Orthorhombic Tl3GaO4Cl4 from first principles

Tl3GaO4Cl4 was built from TlOCl (Pmmn; itself a constructed crystal) by replacing 25% of the Tl by Ga in an ordered pattern.

We optimised the atoms and lattice with plane-wave r2SCAN+D3(BJ) in our DFT code, keeping the symmetry. We then ran G0W0@r2SCAN (VASP) on the result.

Computing times, on virtual CPUs of a shared AMD EPYC server
Method | k-points | One run
r2SCAN+D3(BJ) (our DFT code) | 4×4×4 | 44 s on 1 CPU
SCAN+rVV10 (VASP) | 4×4×4 | not given
r2SCAN+D4 (our DFT code) | 4×4×4 | 25 s on 1 CPU
DD-RSH-CAM+SOC (our DFT code) | 3×3×3 | 6 min on 4 CPUs
HSE06+D3(BJ) (our DFT code) | 3×3×3 | 75 s on 1 CPU
G0W0@r2SCAN (VASP) | 3×3×3 | not given
evGW@r2SCAN (VASP) | 2×2×2 | not given
One run is the wall time to compute the 12-atom cell from scratch, at fixed geometry with those k-points, plus any analysis of its bands, orbitals and charges, which differs between methods. One run of DD-RSH-CAM+SOC (our DFT code) leaves out the run for its permittivity. Semilocal runs correct the energies, forces and stresses of HSE06+D3(BJ) (our DFT code) for a coarse k-mesh, and a single run's time leaves them out.

The G0W0@r2SCAN gap is rough, as its basis and k-mesh aren't fully converged. Spin-orbit coupling is left out of the properties listed below, though the crystal holds Tl.

The crystal is orthorhombic (Fmm2). Its primitive cell in POSCAR format:
Tl3GaO4Cl4
1.0
-3.6108 4.0269 0
-3.6108 -4.0269 0
3.6108 0 8.18
O Cl Ga Tl
4 4 1 3
Direct
0.2712 0.7859 0.057
0.7859 0.2712 0.057
0.2085 0.2085 0.9643
0.7559 0.7559 0.9643
0.5652 0.079 0.6442
0.079 0.5652 0.6442
0.9503 0.9503 0.3357
0.3854 0.3854 0.3357
0.0515 0.0515 0.1031
0.5758 0.5758 0.1516
0.4357 0.9357 0.8714
0.9357 0.4357 0.8714

Property | Method and value
Band gap (eV) | r2SCAN+D3(BJ) gives 1.33, G0W0@r2SCAN gives 2.02
Formation energy (eV/atom) | r2SCAN+D3(BJ) gives −1.071
Volume per atom (Å³) | r2SCAN+D3(BJ) gives 19.82

In r2SCAN+D3(BJ) the gap is indirect; the valence edge is mainly O p; the conduction edge is mainly Tl s and Cl p. evGW@r2SCAN tends to overestimate gaps. The self-consistent evGW@r2SCAN in the program VASP gives a band gap of 2.44 eV. The hybrid DD-RSH-CAM+SOC in our DFT code disagrees on the band gap, giving 3.24 eV. rVV10 in our DFT code disagrees on the band gap, giving 0.57 eV.

At 0 K, r2SCAN+D3(BJ) finds no imaginary vibration at the zone centre. Its r2SCAN+D3(BJ) energy of mixing from TlOCl and GaOCl in the Pmmn structure is +25 meV/atom.